Relaxed surfaces of Ti3Sc3Hf6AsTe23 (P31m)

Miller indices refer to the conventional cell with roughly a = 13.6 Å, c = 6.8 Å. A slab's termination, or an adsorbate's site, needn't be the most stable one. Unless it was free, the lattice is the bulk crystal's, which may come from another functional.

A (0001) slab (2 As, 12 Hf, 6 Sc, 46 Te and 6 Ti atoms), relaxed in r2SCAN with the first 24 atoms held:
72
Lattice="13.3875 0 0 -6.6938 11.5939 0 0 0 25.1978" pbc="T T F"
As 0 0 10.704
Te 6.673 0 11.048
Te 3.277 1.854 11.015
Te 10.144 1.911 11.015
Te -0.033 3.764 11.015
Te 6.694 3.865 11.047
Te -3.337 5.779 11.048
Te 3.357 5.815 11.048
Te 0 7.729 11.047
Te 6.661 7.83 11.015
Te -3.417 9.74 11.015
Te 3.45 9.683 11.015
Te 7.798 1.932 14.15
Te 4.468 3.875 14.15
Te 1.122 5.807 14.15
Te 7.816 5.787 14.15
Te -2.226 7.719 14.15
Te 1.104 9.662 14.15
Te 4.341 0 14.194
Te 11.245 0 14.186
Te 1.071 1.855 14.186
Te -2.17 3.759 14.194
Te 4.523 7.835 14.194
Te -5.623 9.739 14.186
Te 7.788 1.935 7.446
Te 4.476 3.881 7.446
Te 1.123 5.817 7.446
Te 7.817 5.777 7.446
Te -2.218 7.713 7.446
Te 1.095 9.659 7.446
Te 4.329 0 7.492
Te 11.246 0 7.495
Te 1.071 1.854 7.495
Te -2.164 3.749 7.492
Te 4.529 7.845 7.492
Te -5.623 9.74 7.495
Sc 8.945 0 9.242
Sc 2.221 3.847 9.242
Sc -4.472 7.747 9.242
Ti 2.094 0 9.301
Ti -1.047 1.813 9.301
Hf 5.536 1.923 9.253
Hf 8.954 3.833 9.253
Hf -1.103 5.756 9.253
Hf 5.591 5.838 9.253
Hf 2.261 7.761 9.253
Hf -1.158 9.671 9.253
Ti 5.647 9.781 9.301
Sc 8.951 0 15.949
Sc 2.218 3.842 15.949
Sc -4.475 7.752 15.949
Ti 2.108 0 15.978
Ti -1.054 1.825 15.978
Hf 5.539 1.923 15.951
Hf 8.953 3.836 15.951
Hf -1.104 5.759 15.951
Hf 5.59 5.835 15.951
Hf 2.259 7.758 15.951
Hf -1.155 9.671 15.951
Ti 5.64 9.769 15.978
As 0 0 17.34
Te 3.284 1.848 17.72
Te 10.146 1.92 17.72
Te -0.042 3.768 17.72
Te 6.694 3.865 17.748
Te 0 7.729 17.748
Te 6.652 7.826 17.72
Te -3.41 9.746 17.72
Te 3.452 9.674 17.72
Te 6.677 0 17.752
Te -3.339 5.782 17.752
Te 3.355 5.811 17.752

A (0001) slab with CO2H added as an adsorbate (2 As, 1 C, 1 H, 12 Hf, 2 O, 6 Sc, 46 Te and 6 Ti atoms), relaxed in r2SCAN with the first 48 atoms held:
76
Lattice="13.3875 0 0 -6.6938 11.5939 0 0 0 25.1978" pbc="T T F"
Te 4.329 0 6.242
Te 11.246 0 6.245
Te 1.071 1.854 6.245
Te 7.788 1.935 6.196
Te -2.164 3.749 6.242
Te 4.476 3.881 6.196
Te 1.123 5.817 6.196
Te 7.817 5.777 6.196
Te -2.218 7.713 6.196
Te 4.529 7.845 6.242
Te -5.623 9.74 6.245
Te 1.095 9.659 6.196
Sc 8.945 0 7.992
Hf 5.536 1.923 8.003
Sc 2.221 3.847 7.992
Hf 8.954 3.833 8.003
Hf -1.103 5.756 8.003
Hf 5.591 5.838 8.003
Sc -4.472 7.747 7.992
Hf 2.261 7.761 8.003
Hf -1.158 9.671 8.003
Ti 2.094 0 8.051
Ti -1.047 1.813 8.051
Ti 5.647 9.781 8.051
As 0 0 9.454
Te 6.673 0 9.798
Te 3.277 1.854 9.765
Te 10.144 1.911 9.765
Te -0.033 3.764 9.765
Te 6.694 3.865 9.797
Te -3.337 5.779 9.798
Te 3.357 5.815 9.798
Te 0 7.729 9.797
Te 6.661 7.83 9.765
Te -3.417 9.74 9.765
Te 3.45 9.683 9.765
Te 4.341 0 12.944
Te 11.245 0 12.936
Te 1.071 1.855 12.936
Te 7.798 1.932 12.9
Te -2.17 3.759 12.944
Te 4.468 3.875 12.9
Te 1.122 5.807 12.9
Te 7.816 5.787 12.9
Te -2.226 7.719 12.9
Te 4.523 7.835 12.944
Te -5.623 9.739 12.936
Te 1.104 9.662 12.9
Hf 5.552 1.928 14.707
Ti 12.284 1.902 14.666
Sc 2.232 3.85 14.691
Hf 8.939 3.849 14.702
Hf -1.114 5.783 14.697
Hf 5.589 5.825 14.705
Sc 8.914 7.745 14.698
Hf 2.248 7.751 14.706
Hf -1.146 9.668 14.707
Ti 5.597 9.672 14.678
Ti -4.487 11.588 14.675
Sc 2.246 11.589 14.694
As 6.694 11.586 16.038
Te 6.676 -0.001 16.504
Te 3.268 1.837 16.463
Te 10.157 1.909 16.457
Te -0.035 3.765 16.452
Te 6.694 3.866 16.507
Te -3.338 5.782 16.503
Te 3.357 5.813 16.502
Te -0.002 7.73 16.506
Te 6.646 7.851 16.463
Te 3.47 9.68 16.463
Te -3.432 9.762 16.462
H -0.54 1.664 18.111
C -6.595 11.463 18.056
O 7.178 10.471 18.591
O -0.284 0.954 18.726

A (0001) slab with CO2H added as an adsorbate (2 As, 1 C, 1 H, 12 Hf, 2 O, 6 Sc, 46 Te and 6 Ti atoms), relaxed in r2SCAN with the first 48 atoms held:
76
Lattice="13.3875 0 0 -6.6938 11.5939 0 0 0 25.1978" pbc="T T F"
Te 4.329 0 6.242
Te 11.246 0 6.245
Te 1.071 1.854 6.245
Te 7.788 1.935 6.196
Te -2.164 3.749 6.242
Te 4.476 3.881 6.196
Te 1.123 5.817 6.196
Te 7.817 5.777 6.196
Te -2.218 7.713 6.196
Te 4.529 7.845 6.242
Te -5.623 9.74 6.245
Te 1.095 9.659 6.196
Sc 8.945 0 7.992
Hf 5.536 1.923 8.003
Sc 2.221 3.847 7.992
Hf 8.954 3.833 8.003
Hf -1.103 5.756 8.003
Hf 5.591 5.838 8.003
Sc -4.472 7.747 7.992
Hf 2.261 7.761 8.003
Hf -1.158 9.671 8.003
Ti 2.094 0 8.051
Ti -1.047 1.813 8.051
Ti 5.647 9.781 8.051
As 0 0 9.454
Te 6.673 0 9.798
Te 3.277 1.854 9.765
Te 10.144 1.911 9.765
Te -0.033 3.764 9.765
Te 6.694 3.865 9.797
Te -3.337 5.779 9.798
Te 3.357 5.815 9.798
Te 0 7.729 9.797
Te 6.661 7.83 9.765
Te -3.417 9.74 9.765
Te 3.45 9.683 9.765
Te 4.341 0 12.944
Te 11.245 0 12.936
Te 1.071 1.855 12.936
Te 7.798 1.932 12.9
Te -2.17 3.759 12.944
Te 4.468 3.875 12.9
Te 1.122 5.807 12.9
Te 7.816 5.787 12.9
Te -2.226 7.719 12.9
Te 4.523 7.835 12.944
Te -5.623 9.739 12.936
Te 1.104 9.662 12.9
Ti 5.576 9.656 14.645
Ti 2.245 0.008 14.675
Ti -1.115 1.948 14.676
Hf 5.559 1.932 14.703
Hf 8.942 3.846 14.707
Sc 2.225 3.854 14.695
Hf -1.106 5.78 14.703
Hf 5.588 5.818 14.706
Hf 2.245 7.749 14.706
Sc 8.915 7.743 14.695
Hf -1.14 9.667 14.707
Sc 2.248 11.592 14.694
As 6.682 11.573 15.982
Te 3.278 1.845 16.448
Te -0.042 3.76 16.45
Te 6.679 -0.001 16.504
Te 10.175 1.907 16.464
Te 6.697 3.865 16.511
Te -3.34 5.784 16.504
Te 3.356 5.814 16.505
Te -0.002 7.733 16.511
Te 6.644 7.855 16.454
Te 3.48 9.682 16.453
Te -3.437 9.766 16.466
O 6.458 11.188 17.795
O 0.825 1.428 18.596
C 0.23 0.395 18.746
H 6.68 11.559 19.73

A (0001) slab (2 As, 12 Hf, 6 Sc, 46 Te and 6 Ti atoms), relaxed in HSE06+D4 with the first 48 atoms held:
72
Lattice="13.3875 0 0 -6.6938 11.5939 0 0 0 25.1978" pbc="T T F"
Te 4.329 0 6.242
Te 11.246 0 6.245
Te 1.071 1.854 6.245
Te 7.788 1.935 6.196
Te -2.164 3.749 6.242
Te 4.476 3.881 6.196
Te 1.123 5.817 6.196
Te 7.817 5.777 6.196
Te -2.218 7.713 6.196
Te 4.529 7.845 6.242
Te -5.623 9.74 6.245
Te 1.095 9.659 6.196
Sc 8.945 0 7.992
Hf 5.536 1.923 8.003
Sc 2.221 3.847 7.992
Hf 8.954 3.833 8.003
Hf -1.103 5.756 8.003
Hf 5.591 5.838 8.003
Sc -4.472 7.747 7.992
Hf 2.261 7.761 8.003
Hf -1.158 9.671 8.003
Ti 2.094 0 8.051
Ti -1.047 1.813 8.051
Ti 5.647 9.781 8.051
As 0 0 9.454
Te 6.673 0 9.798
Te 3.277 1.854 9.765
Te 10.144 1.911 9.765
Te -0.033 3.764 9.765
Te 6.694 3.865 9.797
Te -3.337 5.779 9.798
Te 3.357 5.815 9.798
Te 0 7.729 9.797
Te 6.661 7.83 9.765
Te -3.417 9.74 9.765
Te 3.45 9.683 9.765
Te 4.341 0 12.944
Te 11.245 0 12.936
Te 1.071 1.855 12.936
Te 7.798 1.932 12.9
Te -2.17 3.759 12.944
Te 4.468 3.875 12.9
Te 1.122 5.807 12.9
Te 7.816 5.787 12.9
Te -2.226 7.719 12.9
Te 4.523 7.835 12.944
Te -5.623 9.739 12.936
Te 1.104 9.662 12.9
Ti 2.104 0 14.691
Sc 8.948 0 14.676
Ti -1.052 1.822 14.691
Hf 5.541 1.924 14.689
Sc 2.22 3.844 14.676
Hf 8.95 3.837 14.689
Hf -1.104 5.761 14.689
Hf 5.589 5.833 14.689
Sc -4.474 7.75 14.676
Hf 2.257 7.757 14.689
Hf -1.152 9.67 14.689
Ti 5.642 9.772 14.691
As 0 0 16.056
Te 3.267 1.833 16.427
Te 10.167 1.912 16.427
Te -0.046 3.745 16.427
Te 6.648 7.849 16.427
Te 3.473 9.681 16.427
Te -3.427 9.761 16.427
Te 6.685 0 16.474
Te 6.694 3.865 16.479
Te -3.342 5.789 16.474
Te 3.351 5.805 16.474
Te 0 7.729 16.479

A (0001) slab with CO2H added as an adsorbate (2 As, 1 C, 1 H, 12 Hf, 2 O, 6 Sc, 46 Te and 6 Ti atoms), relaxed in HSE06+D4 with the first 48 atoms held:
76
Lattice="13.3875 0 0 -6.6938 11.5939 0 0 0 25.1978" pbc="T T F"
Te 4.329 0 6.242
Te 11.246 0 6.245
Te 1.071 1.854 6.245
Te 7.788 1.935 6.196
Te -2.164 3.749 6.242
Te 4.476 3.881 6.196
Te 1.123 5.817 6.196
Te 7.817 5.777 6.196
Te -2.218 7.713 6.196
Te 4.529 7.845 6.242
Te -5.623 9.74 6.245
Te 1.095 9.659 6.196
Sc 8.945 0 7.992
Hf 5.536 1.923 8.003
Sc 2.221 3.847 7.992
Hf 8.954 3.833 8.003
Hf -1.103 5.756 8.003
Hf 5.591 5.838 8.003
Sc -4.472 7.747 7.992
Hf 2.261 7.761 8.003
Hf -1.158 9.671 8.003
Ti 2.094 0 8.051
Ti -1.047 1.813 8.051
Ti 5.647 9.781 8.051
As 0 0 9.454
Te 6.673 0 9.798
Te 3.277 1.854 9.765
Te 10.144 1.911 9.765
Te -0.033 3.764 9.765
Te 6.694 3.865 9.797
Te -3.337 5.779 9.798
Te 3.357 5.815 9.798
Te 0 7.729 9.797
Te 6.661 7.83 9.765
Te -3.417 9.74 9.765
Te 3.45 9.683 9.765
Te 4.341 0 12.944
Te 11.245 0 12.936
Te 1.071 1.855 12.936
Te 7.798 1.932 12.9
Te -2.17 3.759 12.944
Te 4.468 3.875 12.9
Te 1.122 5.807 12.9
Te 7.816 5.787 12.9
Te -2.226 7.719 12.9
Te 4.523 7.835 12.944
Te -5.623 9.739 12.936
Te 1.104 9.662 12.9
Ti 12.279 1.913 14.636
Ti 5.591 9.664 14.646
Ti -4.476 11.587 14.644
Hf 5.557 1.93 14.691
Sc 2.233 3.851 14.666
Hf 8.935 3.852 14.687
Hf -1.116 5.788 14.682
Hf 5.589 5.821 14.69
Hf 2.245 7.748 14.691
Sc 8.914 7.744 14.674
Hf -1.142 9.667 14.692
Sc 2.244 11.589 14.669
As 6.693 11.586 15.975
Te 3.252 1.824 16.419
Te 10.174 1.9 16.413
Te -0.035 3.747 16.406
Te 6.643 7.869 16.42
Te 3.489 9.688 16.42
Te -3.447 9.774 16.419
Te 6.683 -0.001 16.474
Te 6.694 3.866 16.486
Te -3.342 5.788 16.473
Te 3.354 5.806 16.472
Te -0.001 7.73 16.485
H -0.555 1.656 18.046
C -6.598 11.465 17.978
O 7.184 10.477 18.505
O -0.295 0.943 18.65

A (0001) slab with CO2H added as an adsorbate (2 As, 1 C, 1 H, 12 Hf, 2 O, 6 Sc, 46 Te and 6 Ti atoms), relaxed in HSE06+D4 with the first 48 atoms held:
76
Lattice="13.3875 0 0 -6.6938 11.5939 0 0 0 25.1978" pbc="T T F"
Te 4.329 0 6.242
Te 11.246 0 6.245
Te 1.071 1.854 6.245
Te 7.788 1.935 6.196
Te -2.164 3.749 6.242
Te 4.476 3.881 6.196
Te 1.123 5.817 6.196
Te 7.817 5.777 6.196
Te -2.218 7.713 6.196
Te 4.529 7.845 6.242
Te -5.623 9.74 6.245
Te 1.095 9.659 6.196
Sc 8.945 0 7.992
Hf 5.536 1.923 8.003
Sc 2.221 3.847 7.992
Hf 8.954 3.833 8.003
Hf -1.103 5.756 8.003
Hf 5.591 5.838 8.003
Sc -4.472 7.747 7.992
Hf 2.261 7.761 8.003
Hf -1.158 9.671 8.003
Ti 2.094 0 8.051
Ti -1.047 1.813 8.051
Ti 5.647 9.781 8.051
As 0 0 9.454
Te 6.673 0 9.798
Te 3.277 1.854 9.765
Te 10.144 1.911 9.765
Te -0.033 3.764 9.765
Te 6.694 3.865 9.797
Te -3.337 5.779 9.798
Te 3.357 5.815 9.798
Te 0 7.729 9.797
Te 6.661 7.83 9.765
Te -3.417 9.74 9.765
Te 3.45 9.683 9.765
Te 4.341 0 12.944
Te 11.245 0 12.936
Te 1.071 1.855 12.936
Te 7.798 1.932 12.9
Te -2.17 3.759 12.944
Te 4.468 3.875 12.9
Te 1.122 5.807 12.9
Te 7.816 5.787 12.9
Te -2.226 7.719 12.9
Te 4.523 7.835 12.944
Te -5.623 9.739 12.936
Te 1.104 9.662 12.9
Ti 2.257 0.009 14.646
Ti -1.121 1.959 14.646
Ti 5.568 9.645 14.615
Hf 5.563 1.933 14.688
Hf 8.938 3.849 14.691
Sc 2.225 3.854 14.67
Hf -1.107 5.785 14.688
Hf 5.587 5.813 14.692
Hf 2.241 7.745 14.692
Sc 8.916 7.743 14.67
Hf -1.136 9.665 14.691
Sc 2.247 11.592 14.67
As 6.68 11.571 15.915
Te 3.264 1.834 16.407
Te 10.194 1.899 16.422
Te -0.044 3.744 16.407
Te 6.642 7.874 16.411
Te 3.497 9.689 16.411
Te -3.452 9.778 16.422
Te 6.687 -0.001 16.472
Te 6.698 3.865 16.49
Te -3.344 5.791 16.473
Te 3.352 5.806 16.474
Te -0.002 7.734 16.49
O 6.467 11.206 17.715
O 0.83 1.436 18.51
C 0.236 0.408 18.662
H 6.685 11.579 19.648
